Relaxed point defects in Nd4NiGa18 (I4/mmm)

Each is one defect in a periodic cell, named by the atoms that it adds and removes. Nearby atoms may have rearranged, and its site needn't be the most stable one. Unless it was free, the lattice is the bulk crystal's, which may come from another functional.

One Ni vacancy (Ga72Nd16Ni3), relaxed in r2SCAN:
91
Lattice="8.7215 0 0 0 8.7215 0 10.9019 10.9019 23.1535" pbc="T T T"
Ni 4.361 0 0
Ni 0 4.361 0
Ni 4.361 4.361 0
Ga 4.355 2.169 1.25
Ga 8.716 2.151 1.23
Ga 2.169 4.355 1.25
Ga 6.552 4.356 1.25
Ga 4.356 6.552 1.25
Ga 8.716 6.573 1.23
Ga 2.151 8.716 1.23
Ga 6.573 8.716 1.23
Ga 2.159 2.159 2.629
Ga 6.549 2.16 2.63
Ga 2.16 6.549 2.63
Ga 6.549 6.549 2.63
Nd 4.354 4.354 3.603
Nd 8.715 4.357 3.635
Nd 4.357 8.715 3.635
Nd 8.718 8.718 3.696
Ga 6.55 6.55 5.052
Ga 10.892 6.55 5.053
Ga 6.55 10.892 5.053
Ga 10.893 10.893 5.053
Ga 6.552 4.358 6.383
Ga 10.903 4.358 6.387
Ga 4.358 6.552 6.383
Ga 8.718 6.556 6.412
Ga 6.556 8.718 6.412
Ga 10.903 8.72 6.411
Ga 4.358 10.903 6.387
Ga 8.72 10.903 6.411
Ga 4.366 4.366 7.76
Ga 8.725 4.367 7.776
Ga 4.367 8.725 7.776
Ga 8.727 8.727 7.8
Nd 6.546 6.546 8.95
Nd 10.903 6.547 8.951
Nd 6.547 10.903 8.951
Nd 10.904 10.904 8.96
Ga 8.717 8.717 10.23
Ga 13.084 8.716 10.209
Ga 8.716 13.084 10.209
Ga 13.082 13.082 10.199
Ga 8.725 6.53 11.586
Ga 13.09 6.533 11.577
Ga 6.53 8.725 11.586
Ga 10.904 8.719 11.577
Ga 8.719 10.904 11.577
Ga 13.094 10.898 11.568
Ga 6.533 13.09 11.577
Ga 10.898 13.094 11.568
Ga 10.907 6.54 12.945
Ga 6.54 10.907 12.945
Ga 10.907 10.907 12.924
Ga 6.541 6.541 12.955
Nd 8.719 8.719 14.194
Nd 13.077 8.721 14.203
Nd 8.721 13.077 14.203
Nd 13.077 13.077 14.203
Ga 10.897 10.897 15.354
Ga 15.257 10.899 15.378
Ga 10.899 15.257 15.378
Ga 15.257 15.257 15.394
Ga 10.903 8.721 16.742
Ga 8.721 10.903 16.742
Ga 13.068 10.905 16.742
Ga 10.905 13.068 16.742
Ga 15.266 8.72 16.767
Ga 15.265 13.072 16.77
Ga 8.72 15.266 16.767
Ga 13.072 15.265 16.77
Ga 8.73 8.73 18.101
Ga 13.074 8.731 18.101
Ga 8.731 13.074 18.101
Ga 13.074 13.074 18.102
Nd 10.906 10.906 19.457
Nd 15.267 10.908 19.518
Nd 10.908 15.267 19.518
Nd 15.269 15.269 19.551
Ga 13.075 13.075 20.523
Ga 17.464 13.075 20.524
Ga 13.075 17.464 20.524
Ga 17.465 17.465 20.525
Ga 13.05 10.907 21.923
Ga 17.472 10.908 21.924
Ga 10.907 13.05 21.923
Ga 15.268 13.072 21.904
Ga 13.072 15.268 21.904
Ga 17.454 15.268 21.904
Ga 10.908 17.472 21.924
Ga 15.268 17.454 21.904
